Relaxed structures from a DFT study of MoCl2 adsorbed on Si-terminated Mo3Si(110)

They can include metastable forms and reference structures, such as a clean host or a free molecule. Learned potentials proposed many of the starting structures, and made any amorphous part.

A slab (Cl2Mo49Si24), relaxed in rev-vdW-DF2 with the first 32 atoms held:
75
Lattice="11.9807 0 0 -3.9936 11.2955 0 0 0 22.5" pbc="T T F"
Si 5.99 0 6
Si 9.984 1.412 6
Si 1.997 2.824 6
Si 5.99 4.236 6
Si -1.997 5.648 6
Si 1.997 7.06 6
Si 5.99 8.472 6
Si -1.997 9.884 6
Mo 0.499 0.706 6.865
Mo 3.494 0.706 6.865
Mo -0.499 3.53 6.865
Mo 8.486 3.53 6.865
Mo 4.493 6.354 6.865
Mo 7.488 6.354 6.865
Mo 0.499 9.178 6.865
Mo 3.494 9.178 6.865
Mo 7.987 0.706 7.729
Mo 5.99 2.118 7.729
Mo 3.994 3.53 7.729
Mo 1.997 4.942 7.729
Mo 0 6.354 7.729
Mo -1.997 7.766 7.729
Mo 7.987 9.178 7.729
Mo 5.99 10.589 7.729
Mo 1.498 2.118 8.594
Mo 10.483 2.118 8.594
Mo 6.489 4.942 8.594
Mo 9.485 4.942 8.594
Mo 2.496 7.766 8.594
Mo 5.491 7.766 8.594
Mo -1.498 10.589 8.594
Mo 1.498 10.589 8.594
Si 0.002 0.013 9.439
Si 3.987 1.402 9.441
Si 7.993 2.833 9.441
Si -0.001 4.223 9.439
Si 4.004 5.636 9.449
Si 7.963 7.049 9.448
Si 0.024 8.483 9.448
Si 3.983 9.896 9.448
Mo 9.421 0.619 10.33
Mo 6.571 0.773 10.322
Mo 5.409 3.462 10.322
Mo 2.56 3.617 10.329
Mo 1.477 6.269 10.333
Mo -1.439 6.436 10.305
Mo -2.554 9.096 10.305
Mo 6.511 9.263 10.332
Mo 3.993 7.766 11.061
Mo 2 0.718 11.158
Mo 0 2.118 11.167
Mo 9.98 3.518 11.158
Mo 7.991 4.944 11.157
Mo 5.971 6.334 11.196
Mo 2.015 9.198 11.194
Mo -0.004 10.588 11.157
Mo 4.431 2.056 12.101
Mo 7.55 2.179 12.102
Mo 0.428 4.839 12.072
Mo 8.481 7.703 12.097
Mo -0.493 7.828 12.097
Mo 7.559 10.693 12.072
Mo 3.621 5.104 12.252
Mo 4.366 10.429 12.25
Si 5.997 0.108 12.686
Si 9.919 1.307 12.704
Si 2.061 2.928 12.704
Si 5.984 4.127 12.686
Si -1.95 5.698 12.685
Si 1.82 7.001 12.72
Si 6.168 8.532 12.72
Si -2.043 9.834 12.685
Mo 3.997 7.759 13.573
Cl 4.01 5.669 14.786
Cl 3.973 9.852 14.784

A slab (Cl2Mo49Si24), relaxed in rev-vdW-DF2 with the first 32 atoms held:
75
Lattice="11.9807 0 0 -3.9936 11.2955 0 0 0 22.5" pbc="T T F"
Si 5.99 0 6
Si 9.984 1.412 6
Si 1.997 2.824 6
Si 5.99 4.236 6
Si -1.997 5.648 6
Si 1.997 7.06 6
Si 5.99 8.472 6
Si -1.997 9.884 6
Mo 0.499 0.706 6.865
Mo 3.494 0.706 6.865
Mo -0.499 3.53 6.865
Mo 8.486 3.53 6.865
Mo 4.493 6.354 6.865
Mo 7.488 6.354 6.865
Mo 0.499 9.178 6.865
Mo 3.494 9.178 6.865
Mo 7.987 0.706 7.729
Mo 5.99 2.118 7.729
Mo 3.994 3.53 7.729
Mo 1.997 4.942 7.729
Mo 0 6.354 7.729
Mo -1.997 7.766 7.729
Mo 7.987 9.178 7.729
Mo 5.99 10.589 7.729
Mo 1.498 2.118 8.594
Mo 10.483 2.118 8.594
Mo 6.489 4.942 8.594
Mo 9.485 4.942 8.594
Mo 2.496 7.766 8.594
Mo 5.491 7.766 8.594
Mo -1.498 10.589 8.594
Mo 1.498 10.589 8.594
Si 0 0.016 9.433
Si 3.986 1.401 9.434
Si 0.006 4.234 9.431
Si 4.001 5.658 9.442
Si 7.984 7.035 9.449
Si 0.008 8.475 9.44
Si 3.987 9.879 9.441
Si 7.984 2.834 9.456
Mo 6.547 0.791 10.317
Mo 5.459 3.428 10.317
Mo 2.538 3.63 10.32
Mo 1.434 6.26 10.33
Mo -1.432 6.408 10.337
Mo -2.558 9.096 10.307
Mo 6.543 9.264 10.305
Mo 9.405 0.667 10.353
Mo 0.034 2.127 11.126
Mo 10.002 3.526 11.093
Mo 2.004 0.697 11.151
Mo 7.978 4.92 11.208
Mo 5.995 6.362 11.156
Mo 3.983 7.759 11.16
Mo 1.996 9.17 11.163
Mo 0.007 10.593 11.156
Mo 4.451 2.041 12.09
Mo 3.524 5.012 12.107
Mo 8.423 7.742 12.098
Mo -0.428 7.874 12.079
Mo 4.424 10.506 12.074
Mo 7.537 10.646 12.089
Mo 0.404 4.778 12.205
Mo 7.588 2.27 12.255
Si 6.054 0.081 12.695
Si 10.03 1.306 12.747
Si 2.066 2.86 12.682
Si 5.877 4.204 12.672
Si -1.983 5.843 12.727
Si 1.918 6.963 12.704
Si 6.022 8.544 12.684
Si -2.039 9.825 12.685
Mo 9.648 3.592 13.637
Cl -0.209 3.983 14.726
Cl 7.777 2.67 14.808

A slab (Cl2Mo49Si24), relaxed in rev-vdW-DF2 with the first 32 atoms held:
75
Lattice="11.9807 0 0 -3.9936 11.2955 0 0 0 22.5" pbc="T T F"
Si 5.99 0 6
Si 9.984 1.412 6
Si 1.997 2.824 6
Si 5.99 4.236 6
Si -1.997 5.648 6
Si 1.997 7.06 6
Si 5.99 8.472 6
Si -1.997 9.884 6
Mo 0.499 0.706 6.865
Mo 3.494 0.706 6.865
Mo -0.499 3.53 6.865
Mo 8.486 3.53 6.865
Mo 4.493 6.354 6.865
Mo 7.488 6.354 6.865
Mo 0.499 9.178 6.865
Mo 3.494 9.178 6.865
Mo 7.987 0.706 7.729
Mo 5.99 2.118 7.729
Mo 3.994 3.53 7.729
Mo 1.997 4.942 7.729
Mo 0 6.354 7.729
Mo -1.997 7.766 7.729
Mo 7.987 9.178 7.729
Mo 5.99 10.589 7.729
Mo 1.498 2.118 8.594
Mo 10.483 2.118 8.594
Mo 6.489 4.942 8.594
Mo 9.485 4.942 8.594
Mo 2.496 7.766 8.594
Mo 5.491 7.766 8.594
Mo -1.498 10.589 8.594
Mo 1.498 10.589 8.594
Si 3.971 1.401 9.449
Si 8.002 2.829 9.432
Si -0.004 4.241 9.43
Si 3.993 5.657 9.44
Si 7.98 7.049 9.434
Si 0.007 8.483 9.442
Si 3.992 9.876 9.442
Si 0.011 0.001 9.456
Mo 6.553 0.785 10.305
Mo 5.435 3.444 10.307
Mo 2.525 3.61 10.337
Mo 1.43 6.262 10.329
Mo -1.418 6.427 10.32
Mo -2.582 9.113 10.317
Mo 6.551 9.26 10.317
Mo 9.475 0.618 10.354
Mo -0.01 2.135 11.094
Mo 9.98 3.566 11.124
Mo 1.978 0.69 11.208
Mo 7.976 4.946 11.15
Mo 5.991 6.361 11.156
Mo 3.986 7.763 11.163
Mo 1.993 9.166 11.16
Mo 0.007 10.597 11.156
Mo 4.492 2.051 12.098
Mo 7.526 2.184 12.089
Mo 3.573 5.045 12.079
Mo 8.428 7.701 12.09
Mo -0.443 7.817 12.106
Mo 4.438 10.498 12.075
Mo 0.376 4.797 12.204
Mo 7.597 10.735 12.255
Si 6.048 0.054 12.685
Si 9.871 1.424 12.748
Si 2.176 2.902 12.727
Si 5.949 4.176 12.685
Si -1.987 5.725 12.681
Si 1.931 6.953 12.704
Si 6.045 8.559 12.695
Si -1.989 9.766 12.672
Mo 0.174 1.818 13.639
Cl -0.174 3.954 14.718
Cl 7.914 11.043 14.809

A slab (Cl2Mo49Si24), relaxed in rev-vdW-DF2 with the first 32 atoms held:
75
Lattice="11.9807 0 0 -3.9936 11.2955 0 0 0 22.5" pbc="T T F"
Si 5.99 0 6
Si 9.984 1.412 6
Si 1.997 2.824 6
Si 5.99 4.236 6
Si -1.997 5.648 6
Si 1.997 7.06 6
Si 5.99 8.472 6
Si -1.997 9.884 6
Mo 0.499 0.706 6.865
Mo 3.494 0.706 6.865
Mo -0.499 3.53 6.865
Mo 8.486 3.53 6.865
Mo 4.493 6.354 6.865
Mo 7.488 6.354 6.865
Mo 0.499 9.178 6.865
Mo 3.494 9.178 6.865
Mo 7.987 0.706 7.729
Mo 5.99 2.118 7.729
Mo 3.994 3.53 7.729
Mo 1.997 4.942 7.729
Mo 0 6.354 7.729
Mo -1.997 7.766 7.729
Mo 7.987 9.178 7.729
Mo 5.99 10.589 7.729
Mo 1.498 2.118 8.594
Mo 10.483 2.118 8.594
Mo 6.489 4.942 8.594
Mo 9.485 4.942 8.594
Mo 2.496 7.766 8.594
Mo 5.491 7.766 8.594
Mo -1.498 10.589 8.594
Mo 1.498 10.589 8.594
Si -0.001 0 9.45
Si 3.998 1.397 9.442
Si 7.993 2.843 9.441
Si -0.015 4.231 9.446
Si 4.015 5.668 9.441
Si 7.986 7.053 9.427
Si 0.016 8.485 9.439
Si 3.989 9.882 9.427
Mo 9.418 0.63 10.325
Mo 6.552 0.796 10.314
Mo 2.523 3.57 10.261
Mo 1.478 6.269 10.337
Mo -1.422 6.444 10.314
Mo -2.546 9.087 10.321
Mo 5.422 3.48 10.358
Mo 6.54 9.251 10.359
Mo 6.03 6.375 11.129
Mo 3.986 7.803 11.122
Mo 1.991 0.69 11.162
Mo -0.014 2.103 11.168
Mo 9.992 3.527 11.164
Mo 8.017 4.96 11.151
Mo 2.006 9.188 11.16
Mo -0.003 10.586 11.164
Mo 4.431 2.065 12.08
Mo 7.508 2.215 12.117
Mo 0.505 4.908 12.096
Mo 3.554 5.032 12.066
Mo 8.457 7.695 12.1
Mo -0.406 7.818 12.106
Mo 4.438 10.541 12.099
Mo 7.53 10.651 12.119
Si 6.031 0.085 12.687
Si 9.918 1.352 12.7
Si 2.04 2.891 12.681
Si -1.92 5.713 12.69
Si -2.032 9.803 12.694
Si 5.964 4.263 12.765
Si 2.042 7.049 12.816
Si 6.004 8.494 12.76
Mo 4.762 6.48 13.657
Cl 2.795 7.485 14.943
Cl 5.808 6.042 15.687

A slab (Cl2Mo49Si24), relaxed in rev-vdW-DF2 with the first 32 atoms held:
75
Lattice="11.9807 0 0 -3.9936 11.2955 0 0 0 22.5" pbc="T T F"
Si 5.99 0 6
Si 9.984 1.412 6
Si 1.997 2.824 6
Si 5.99 4.236 6
Si -1.997 5.648 6
Si 1.997 7.06 6
Si 5.99 8.472 6
Si -1.997 9.884 6
Mo 0.499 0.706 6.865
Mo 3.494 0.706 6.865
Mo -0.499 3.53 6.865
Mo 8.486 3.53 6.865
Mo 4.493 6.354 6.865
Mo 7.488 6.354 6.865
Mo 0.499 9.178 6.865
Mo 3.494 9.178 6.865
Mo 7.987 0.706 7.729
Mo 5.99 2.118 7.729
Mo 3.994 3.53 7.729
Mo 1.997 4.942 7.729
Mo 0 6.354 7.729
Mo -1.997 7.766 7.729
Mo 7.987 9.178 7.729
Mo 5.99 10.589 7.729
Mo 1.498 2.118 8.594
Mo 10.483 2.118 8.594
Mo 6.489 4.942 8.594
Mo 9.485 4.942 8.594
Mo 2.496 7.766 8.594
Mo 5.491 7.766 8.594
Mo -1.498 10.589 8.594
Mo 1.498 10.589 8.594
Si 3.971 1.4 9.448
Si 8.002 2.829 9.432
Si -0.004 4.241 9.431
Si 3.993 5.657 9.44
Si 7.98 7.049 9.434
Si 0.007 8.482 9.442
Si 3.992 9.876 9.441
Si 0.011 0.001 9.456
Mo 6.553 0.785 10.305
Mo 5.434 3.444 10.307
Mo 2.525 3.61 10.337
Mo 1.43 6.262 10.33
Mo -1.417 6.427 10.32
Mo -2.581 9.113 10.317
Mo 6.551 9.26 10.317
Mo 9.474 0.618 10.353
Mo -0.01 2.134 11.093
Mo 9.98 3.565 11.126
Mo 1.979 0.69 11.208
Mo 7.976 4.946 11.151
Mo 5.991 6.361 11.156
Mo 3.987 7.763 11.163
Mo 1.993 9.166 11.16
Mo 0.007 10.597 11.155
Mo 4.492 2.05 12.098
Mo 7.525 2.183 12.089
Mo 3.572 5.045 12.079
Mo 8.428 7.701 12.09
Mo -0.443 7.817 12.106
Mo 4.437 10.497 12.074
Mo 0.376 4.797 12.205
Mo 7.598 10.736 12.255
Si 6.048 0.054 12.685
Si 9.869 1.422 12.747
Si 2.176 2.902 12.727
Si 5.949 4.177 12.684
Si -1.987 5.726 12.682
Si 1.931 6.953 12.704
Si 6.045 8.559 12.695
Si -1.989 9.766 12.672
Mo 0.171 1.822 13.637
Cl -0.17 3.957 14.723
Cl 7.912 11.047 14.809
